Relaxed structures from a DFT study of Si(CH3)2(OC(CH3)(CHC(CH3)(O))) adsorbed on Co(0001)

They can include metastable forms and reference structures, such as a clean host or a free molecule. Learned potentials proposed many of the starting structures, and made any amorphous part.

A slab (C7Co100H13O2Si, net moment 163.9 μB), relaxed in rev-vdW-DF2 with the first 50 atoms held:
123
Lattice="12.3913 0 0 -6.1956 10.7311 0 0 0 22.5" pbc="T T F"
Co 0 1.431 6
Co 2.478 1.431 6
Co 4.956 1.431 6
Co 7.435 1.431 6
Co 9.913 1.431 6
Co -1.239 3.577 6
Co 1.239 3.577 6
Co 3.717 3.577 6
Co 6.196 3.577 6
Co 8.674 3.577 6
Co -2.478 5.723 6
Co 0 5.723 6
Co 2.478 5.723 6
Co 4.957 5.723 6
Co 7.435 5.723 6
Co -3.717 7.87 6
Co -1.239 7.87 6
Co 1.239 7.87 6
Co 3.717 7.87 6
Co 6.196 7.87 6
Co -4.957 10.016 6
Co -2.478 10.016 6
Co 0 10.016 6
Co 2.478 10.016 6
Co 4.957 10.016 6
Co 1.239 0.715 8.001
Co 3.717 0.715 8.001
Co 6.196 0.715 8.001
Co 8.674 0.715 8.001
Co 11.152 0.715 8.001
Co 0 2.862 8.001
Co 2.478 2.862 8.001
Co 4.957 2.862 8.001
Co 7.435 2.862 8.001
Co 9.913 2.862 8.001
Co -1.239 5.008 8.001
Co 1.239 5.008 8.001
Co 3.717 5.008 8.001
Co 6.196 5.008 8.001
Co 8.674 5.008 8.001
Co -2.478 7.154 8.001
Co 0 7.154 8.001
Co 2.478 7.154 8.001
Co 4.957 7.154 8.001
Co 7.435 7.154 8.001
Co -3.717 9.3 8.001
Co -1.239 9.3 8.001
Co 1.239 9.3 8.001
Co 3.717 9.3 8.001
Co 6.196 9.3 8.001
Co 2.478 1.43 10.029
Co 4.956 1.426 10.034
Co 7.433 1.432 10.042
Co 9.914 1.429 10.034
Co 6.197 3.581 10.03
Co 8.674 3.585 10.021
Co -2.479 5.721 10.046
Co 7.43 5.727 10.026
Co -3.722 7.871 10.045
Co -1.246 7.869 10.043
Co 1.237 7.869 10.033
Co 3.722 7.871 10.037
Co 6.196 7.87 10.044
Co -4.96 10.018 10.037
Co -2.481 10.014 10.038
Co -0.001 10.014 10.041
Co 2.479 10.015 10.043
Co 4.961 10.017 10.039
Co 0 1.452 10.06
Co -1.224 3.578 10.065
Co 1.232 3.566 10.095
Co 3.718 3.581 10.061
Co 0.002 5.713 10.053
Co 2.479 5.713 10.055
Co 4.948 5.722 10.051
Co 9.873 2.846 11.943
Co 1.24 0.705 11.966
Co 3.729 0.702 11.972
Co 6.202 0.708 11.987
Co 8.667 0.707 11.98
Co 11.143 0.699 11.97
Co 2.531 2.805 12.013
Co 5.01 2.837 11.956
Co 7.443 2.868 11.975
Co -1.264 5.042 12.001
Co 1.198 5.044 12.042
Co 6.207 5.011 11.972
Co 8.664 5.015 11.993
Co 7.424 7.149 11.981
Co -2.49 7.169 11.99
Co 0.005 7.18 11.966
Co 2.481 7.194 11.96
Co 4.957 7.167 11.983
Co -3.724 9.31 11.976
Co -1.238 9.306 11.981
Co 1.237 9.306 11.984
Co 3.719 9.305 11.986
Co 6.196 9.304 11.987
Co -0.053 2.846 12.121
Co 3.754 5.04 12.052
O 2.582 4.17 13.476
C 1.351 4.532 13.976
C 0.484 3.352 14.158
Si 9.244 5.194 14.174
H 1 2.428 14.449
C -0.888 3.418 14.428
O -1.48 4.627 14.395
H -2.205 7.531 14.535
H 9.784 2.104 14.616
H 2.056 6.446 14.672
H 11.354 1.349 14.985
H 7.852 3.219 14.979
C 1.373 5.645 14.991
C -2.926 6.863 15.036
C 10.771 2.276 15.068
H 0.369 6.062 15.134
H -3.89 7.392 15.085
C 8.101 4.229 15.333
H 7.158 4.797 15.392
H 1.729 5.245 15.959
H 10.614 2.511 16.136
H -2.567 6.687 16.066
H 8.528 4.168 16.348

A slab (C7Co100H13O2Si, net moment 163.9 μB), relaxed in rev-vdW-DF2 with the first 50 atoms held:
123
Lattice="12.3913 0 0 -6.1956 10.7311 0 0 0 22.5" pbc="T T F"
Co 0 1.431 6
Co 2.478 1.431 6
Co 4.956 1.431 6
Co 7.435 1.431 6
Co 9.913 1.431 6
Co -1.239 3.577 6
Co 1.239 3.577 6
Co 3.717 3.577 6
Co 6.196 3.577 6
Co 8.674 3.577 6
Co -2.478 5.723 6
Co 0 5.723 6
Co 2.478 5.723 6
Co 4.957 5.723 6
Co 7.435 5.723 6
Co -3.717 7.87 6
Co -1.239 7.87 6
Co 1.239 7.87 6
Co 3.717 7.87 6
Co 6.196 7.87 6
Co -4.957 10.016 6
Co -2.478 10.016 6
Co 0 10.016 6
Co 2.478 10.016 6
Co 4.957 10.016 6
Co 1.239 0.715 8.001
Co 3.717 0.715 8.001
Co 6.196 0.715 8.001
Co 8.674 0.715 8.001
Co 11.152 0.715 8.001
Co 0 2.862 8.001
Co 2.478 2.862 8.001
Co 4.957 2.862 8.001
Co 7.435 2.862 8.001
Co 9.913 2.862 8.001
Co -1.239 5.008 8.001
Co 1.239 5.008 8.001
Co 3.717 5.008 8.001
Co 6.196 5.008 8.001
Co 8.674 5.008 8.001
Co -2.478 7.154 8.001
Co 0 7.154 8.001
Co 2.478 7.154 8.001
Co 4.957 7.154 8.001
Co 7.435 7.154 8.001
Co -3.717 9.3 8.001
Co -1.239 9.3 8.001
Co 1.239 9.3 8.001
Co 3.717 9.3 8.001
Co 6.196 9.3 8.001
Co -0.003 1.434 10.047
Co 2.476 1.443 10.041
Co 7.433 1.43 10.04
Co 9.911 1.431 10.038
Co -1.241 3.571 10.04
Co 8.67 3.578 10.022
Co -2.482 5.729 10.028
Co 4.953 5.724 10.041
Co 7.437 5.729 10.035
Co -3.719 7.872 10.043
Co -1.241 7.868 10.037
Co 1.238 7.87 10.034
Co 3.715 7.868 10.037
Co 6.197 7.872 10.041
Co -4.955 10.015 10.036
Co -2.478 10.013 10.033
Co -0.003 10.017 10.04
Co 2.475 10.016 10.043
Co 4.957 10.017 10.046
Co 4.956 1.441 10.052
Co 1.238 3.583 10.096
Co 3.717 3.579 10.057
Co 6.186 3.574 10.054
Co 0.015 5.716 10.05
Co 2.466 5.704 10.08
Co -1.27 5.024 11.942
Co 1.239 0.702 11.96
Co 3.714 0.673 11.962
Co 6.201 0.705 11.978
Co 8.665 0.716 11.985
Co 11.129 0.705 11.989
Co -0.028 2.839 12.009
Co 2.459 2.831 12.046
Co 5.002 2.823 12.044
Co 7.448 2.858 11.974
Co 9.896 2.853 11.993
Co 6.245 5.036 11.963
Co 8.681 5.001 11.971
Co 3.753 5.083 12.013
Co -2.482 7.162 11.975
Co 0 7.174 11.967
Co 2.473 7.174 11.972
Co 4.962 7.178 11.976
Co 7.439 7.165 11.986
Co -3.722 9.297 11.984
Co -1.238 9.297 11.983
Co 1.236 9.302 11.984
Co 3.71 9.294 11.981
Co 6.198 9.302 11.981
Co 1.187 5.02 12.136
O 3.844 3.694 13.462
C 2.619 3.329 13.979
Si 10.522 2.625 14.158
C 1.75 4.51 14.156
O -0.206 3.214 14.356
C 0.372 4.435 14.399
H 11.49 0.296 14.521
H 2.258 5.429 14.472
H -1.367 5.72 14.61
H 3.346 1.432 14.697
C 10.772 0.963 15.027
C 2.653 2.228 15.005
H 9.114 4.581 14.98
H 0.193 6.494 14.979
H 9.813 0.427 15.098
H 1.653 1.801 15.148
C -0.375 5.558 15.056
C 9.379 3.575 15.33
H 8.444 2.994 15.397
H 11.147 1.154 16.049
H 2.999 2.642 15.972
H -0.522 5.311 16.123
H 9.817 3.639 16.341

A slab (C7Co100H13O2Si, net moment 163.5 μB), relaxed in rev-vdW-DF2 with the first 50 atoms held:
123
Lattice="12.3913 0 0 -6.1956 10.7311 0 0 0 22.5" pbc="T T F"
Co 0 1.431 6
Co 2.478 1.431 6
Co 4.956 1.431 6
Co 7.435 1.431 6
Co 9.913 1.431 6
Co -1.239 3.577 6
Co 1.239 3.577 6
Co 3.717 3.577 6
Co 6.196 3.577 6
Co 8.674 3.577 6
Co -2.478 5.723 6
Co 0 5.723 6
Co 2.478 5.723 6
Co 4.957 5.723 6
Co 7.435 5.723 6
Co -3.717 7.87 6
Co -1.239 7.87 6
Co 1.239 7.87 6
Co 3.717 7.87 6
Co 6.196 7.87 6
Co -4.957 10.016 6
Co -2.478 10.016 6
Co 0 10.016 6
Co 2.478 10.016 6
Co 4.957 10.016 6
Co 1.239 0.715 8.001
Co 3.717 0.715 8.001
Co 6.196 0.715 8.001
Co 8.674 0.715 8.001
Co 11.152 0.715 8.001
Co 0 2.862 8.001
Co 2.478 2.862 8.001
Co 4.957 2.862 8.001
Co 7.435 2.862 8.001
Co 9.913 2.862 8.001
Co -1.239 5.008 8.001
Co 1.239 5.008 8.001
Co 3.717 5.008 8.001
Co 6.196 5.008 8.001
Co 8.674 5.008 8.001
Co -2.478 7.154 8.001
Co 0 7.154 8.001
Co 2.478 7.154 8.001
Co 4.957 7.154 8.001
Co 7.435 7.154 8.001
Co -3.717 9.3 8.001
Co -1.239 9.3 8.001
Co 1.239 9.3 8.001
Co 3.717 9.3 8.001
Co 6.196 9.3 8.001
Co 0.001 1.432 10.034
Co 2.479 1.433 10.038
Co 1.235 3.578 10.043
Co 3.717 3.576 10.049
Co 6.194 3.577 10.029
Co -2.476 5.723 10.037
Co -0.004 5.719 10.044
Co 2.476 5.72 10.046
Co 4.946 5.727 10.036
Co 7.432 5.725 10.028
Co -3.717 7.869 10.04
Co -1.236 7.87 10.038
Co 1.235 7.868 10.023
Co 3.712 7.87 10.041
Co 6.195 7.867 10.039
Co -4.959 10.014 10.044
Co -2.479 10.014 10.037
Co 2.474 10.024 10.032
Co 4.952 10.008 10.042
Co 4.97 1.426 10.058
Co 7.431 1.421 10.067
Co 9.91 1.434 10.067
Co -1.253 3.572 10.054
Co 8.672 3.565 10.063
Co 0.004 10.039 10.056
Co 1.244 0.715 11.982
Co 3.691 0.706 11.964
Co 8.704 0.678 12.024
Co 11.205 0.691 11.958
Co 0 2.861 11.98
Co 2.472 2.863 11.983
Co 4.938 2.872 11.992
Co 7.382 2.923 12
Co -1.242 5.012 11.982
Co 1.233 5.002 11.985
Co 3.712 5.015 11.986
Co 6.184 5.048 11.953
Co 8.675 5.043 11.959
Co 2.47 7.149 11.978
Co -2.477 7.16 11.979
Co 0.002 7.155 11.979
Co 4.952 7.157 11.976
Co 7.435 7.161 11.98
Co -3.72 9.293 11.981
Co -1.234 9.292 11.968
Co 1.256 9.26 11.971
Co 3.71 9.294 11.99
Co 6.202 9.289 11.984
Co 6.163 0.686 12.124
Co 9.939 2.863 12.07
O 8.813 2.006 13.572
C 6.404 2.002 13.865
C 7.701 2.68 13.957
C 6.197 0.589 14.179
H 5.559 2.647 14.173
Si 1.658 9.115 14.232
H 4.047 0.818 14.482
H 8.769 4.423 14.636
H 4.06 9.84 14.62
H -1.544 9.885 14.706
O 1.08 10.658 14.709
H -0.378 7.718 14.818
C 4.893 0.217 14.855
C 7.906 3.805 14.929
H 7.014 4.443 14.994
H 3.811 8.124 15.043
H 1.14 6.826 15.066
C 3.351 9.124 15.066
C 0.659 7.812 15.174
H 4.998 0.39 15.943
H 8.11 3.381 15.929
H 3.197 9.418 16.119
H 0.643 8.077 16.246

A slab (C7Co100H13O2Si, net moment 163.7 μB), relaxed in rev-vdW-DF2 with the first 50 atoms held:
123
Lattice="12.3913 0 0 -6.1956 10.7311 0 0 0 22.5" pbc="T T F"
Co 0 1.431 6
Co 2.478 1.431 6
Co 4.956 1.431 6
Co 7.435 1.431 6
Co 9.913 1.431 6
Co -1.239 3.577 6
Co 1.239 3.577 6
Co 3.717 3.577 6
Co 6.196 3.577 6
Co 8.674 3.577 6
Co -2.478 5.723 6
Co 0 5.723 6
Co 2.478 5.723 6
Co 4.957 5.723 6
Co 7.435 5.723 6
Co -3.717 7.87 6
Co -1.239 7.87 6
Co 1.239 7.87 6
Co 3.717 7.87 6
Co 6.196 7.87 6
Co -4.957 10.016 6
Co -2.478 10.016 6
Co 0 10.016 6
Co 2.478 10.016 6
Co 4.957 10.016 6
Co 1.239 0.715 8.001
Co 3.717 0.715 8.001
Co 6.196 0.715 8.001
Co 8.674 0.715 8.001
Co 11.152 0.715 8.001
Co 0 2.862 8.001
Co 2.478 2.862 8.001
Co 4.957 2.862 8.001
Co 7.435 2.862 8.001
Co 9.913 2.862 8.001
Co -1.239 5.008 8.001
Co 1.239 5.008 8.001
Co 3.717 5.008 8.001
Co 6.196 5.008 8.001
Co 8.674 5.008 8.001
Co -2.478 7.154 8.001
Co 0 7.154 8.001
Co 2.478 7.154 8.001
Co 4.957 7.154 8.001
Co 7.435 7.154 8.001
Co -3.717 9.3 8.001
Co -1.239 9.3 8.001
Co 1.239 9.3 8.001
Co 3.717 9.3 8.001
Co 6.196 9.3 8.001
Co -0.001 1.432 10.044
Co 2.477 1.428 10.037
Co 4.953 1.432 10.028
Co -1.239 3.572 10.025
Co 1.236 3.574 10.044
Co 3.712 3.578 10.038
Co 6.19 3.58 10.034
Co 8.677 3.577 10.03
Co -2.473 5.72 10.02
Co -0.003 5.726 10.045
Co 2.473 5.719 10.042
Co 4.953 5.724 10.041
Co 7.434 5.721 10.041
Co -3.72 7.872 10.032
Co 3.714 7.868 10.033
Co 6.194 7.871 10.042
Co -4.955 10.02 10.038
Co 4.959 10.02 10.037
Co 7.437 1.43 10.061
Co 9.906 1.426 10.051
Co -1.232 7.884 10.065
Co 1.23 7.879 10.053
Co -2.46 10.006 10.061
Co -0.015 10.016 10.095
Co 2.468 10.024 10.054
Co -2.515 7.129 11.941
Co 1.24 0.716 11.986
Co 3.708 0.725 11.964
Co 11.16 0.714 11.983
Co 6.171 0.791 12.014
Co -0.013 2.859 11.98
Co 2.48 2.855 11.975
Co 4.949 2.881 11.971
Co 7.438 2.923 11.957
Co 9.919 2.874 11.973
Co -1.24 4.998 11.99
Co 1.242 4.993 11.988
Co 3.72 5.009 11.981
Co 6.19 5.019 11.986
Co 8.681 5.014 11.975
Co 0.014 7.118 12.005
Co 2.499 7.147 11.966
Co 4.958 7.152 11.983
Co 7.422 7.154 11.978
Co -3.739 9.304 11.968
Co 1.247 9.251 12.041
Co 3.749 9.284 11.958
Co 6.197 9.303 11.984
Co 8.718 0.735 12.052
Co -1.284 9.261 12.128
O 7.388 0.153 13.478
C 0.878 9.64 13.973
C -0.58 9.492 14.145
Si -0.825 5.422 14.172
O -0.473 7.15 14.372
C -1.224 8.273 14.396
H -1.113 10.402 14.447
H 1.665 5.067 14.548
H -3.224 7.448 14.611
H 2.88 9.274 14.683
C 0.723 4.778 15.046
H 9.155 5.223 14.97
C -2.573 8.218 15.05
C 1.841 9.092 14.994
H -3.082 9.187 14.964
H 0.698 3.679 15.095
H 1.691 8.014 15.133
C -2.24 4.933 15.33
H 10.167 3.832 15.397
H 1.67 9.6 15.962
H 0.745 5.178 16.075
H -2.438 7.974 16.119
H -2.081 5.34 16.342
